Relaxed surfaces of SnMo3 (Pm-3n)

Miller indices refer to the conventional cell with roughly a = 5.1 Å. A slab's termination, or an adsorbate's site, needn't be the most stable one. Unless it was free, the lattice is the bulk crystal's, which may come from another functional.

A (100) slab (24 Mo and 8 Sn atoms), relaxed in RPBE:
32
Lattice="7.2746 0 0 0 7.2746 0 0 0 24.8679" pbc="T T F"
Mo 1.819 1.819 7.666
Sn 3.803 3.803 8.159
Sn 7.109 7.109 8.159
Mo 4.465 1.01 8.77
Mo 6.447 2.627 8.77
Mo 1.01 4.465 8.77
Mo 2.627 6.447 8.77
Mo 5.456 5.456 9.76
Mo 1.819 1.819 9.917
Mo 6.4 0.903 11.039
Mo 4.512 2.734 11.039
Mo 2.734 4.512 11.039
Mo 0.903 6.4 11.039
Sn 7.273 3.639 11.262
Sn 3.639 7.273 11.262
Mo 5.456 5.456 12.304
Mo 1.819 1.819 12.564
Sn 0.002 0.002 13.606
Sn 3.636 3.636 13.606
Mo 4.54 0.875 13.829
Mo 6.372 2.762 13.829
Mo 0.875 4.54 13.829
Mo 2.762 6.372 13.829
Mo 5.456 5.456 14.951
Mo 1.819 1.819 15.108
Mo 6.265 0.828 16.098
Mo 4.647 2.809 16.098
Mo 2.809 4.647 16.098
Mo 0.828 6.265 16.098
Sn 3.472 0.165 16.709
Sn 0.165 3.472 16.709
Mo 5.456 5.456 17.202

A (100) slab with H added as an adsorbate (1 H, 24 Mo and 8 Sn atoms), relaxed in RPBE with the first 17 atoms held:
33
Lattice="7.2746 0 0 0 7.2746 0 0 0 24.8679" pbc="T T F"
Mo 1.819 1.819 6.416
Sn 3.803 3.803 6.909
Sn 7.109 7.109 6.909
Mo 4.465 1.01 7.52
Mo 6.447 2.627 7.52
Mo 1.01 4.465 7.52
Mo 2.627 6.447 7.52
Mo 5.456 5.456 8.51
Mo 1.819 1.819 8.667
Mo 6.4 0.903 9.789
Mo 4.512 2.734 9.789
Mo 2.734 4.512 9.789
Mo 0.903 6.4 9.789
Sn 7.273 3.639 10.012
Sn 3.639 7.273 10.012
Mo 5.456 5.456 11.054
Mo 1.819 1.819 11.314
Sn 7.273 0.003 12.355
Sn 3.635 3.639 12.37
Mo 4.53 0.888 12.565
Mo 6.364 2.757 12.57
Mo 0.884 4.535 12.564
Mo 2.753 6.367 12.57
Mo 5.458 5.463 13.705
Mo 1.817 1.825 13.863
Mo 6.273 0.839 14.856
Mo 4.669 2.76 14.861
Mo 2.752 4.679 14.861
Mo 0.831 6.281 14.856
Sn 3.479 0.163 15.434
Sn 0.154 3.488 15.436
Mo 5.478 5.487 15.957
H 4.035 4.039 16.257

A (100) slab with H added as an adsorbate (1 H, 24 Mo and 8 Sn atoms), relaxed in RPBE with the first 17 atoms held:
33
Lattice="7.2746 0 0 0 7.2746 0 0 0 24.8679" pbc="T T F"
Mo 1.819 1.819 6.416
Sn 3.803 3.803 6.909
Sn 7.109 7.109 6.909
Mo 4.465 1.01 7.52
Mo 6.447 2.627 7.52
Mo 1.01 4.465 7.52
Mo 2.627 6.447 7.52
Mo 5.456 5.456 8.51
Mo 1.819 1.819 8.667
Mo 6.4 0.903 9.789
Mo 4.512 2.734 9.789
Mo 2.734 4.512 9.789
Mo 0.903 6.4 9.789
Sn 7.273 3.639 10.012
Sn 3.639 7.273 10.012
Mo 5.456 5.456 11.054
Mo 1.819 1.819 11.314
Sn 3.639 3.639 12.357
Sn 7.273 7.272 12.357
Mo 4.544 0.883 12.578
Mo 6.369 2.754 12.579
Mo 0.881 4.539 12.56
Mo 2.756 6.372 12.56
Mo 5.456 5.456 13.71
Mo 1.819 1.819 13.849
Mo 2.817 4.639 14.844
Mo 0.82 6.272 14.844
Mo 6.262 0.851 14.899
Mo 4.652 2.786 14.898
Sn 3.449 0.117 15.398
Sn 0.189 3.52 15.398
Mo 5.455 5.454 15.972
H 5.454 1.82 16.325

A (100) slab with N added as an adsorbate (24 Mo, 1 N and 8 Sn atoms), relaxed in RPBE with the first 17 atoms held:
33
Lattice="7.2746 0 0 0 7.2746 0 0 0 24.8679" pbc="T T F"
Mo 1.819 1.819 6.416
Sn 3.803 3.803 6.909
Sn 7.109 7.109 6.909
Mo 4.465 1.01 7.52
Mo 6.447 2.627 7.52
Mo 1.01 4.465 7.52
Mo 2.627 6.447 7.52
Mo 5.456 5.456 8.51
Mo 1.819 1.819 8.667
Mo 6.4 0.903 9.789
Mo 4.512 2.734 9.789
Mo 2.734 4.512 9.789
Mo 0.903 6.4 9.789
Sn 7.273 3.639 10.012
Sn 3.639 7.273 10.012
Mo 5.456 5.456 11.054
Mo 1.819 1.819 11.314
Sn 3.646 3.645 12.34
Sn 7.271 7.271 12.391
Mo 6.361 2.746 12.538
Mo 2.746 6.36 12.536
Mo 4.525 0.872 12.587
Mo 0.872 4.523 12.587
Mo 5.451 5.45 13.728
Mo 1.816 1.815 13.84
Mo 4.584 2.791 14.834
Mo 2.791 4.585 14.833
Mo 6.209 0.859 14.893
Mo 0.859 6.208 14.891
Sn 3.449 0.102 15.419
Sn 0.103 3.449 15.42
Mo 5.535 5.535 16.076
N 6.889 6.888 16.322
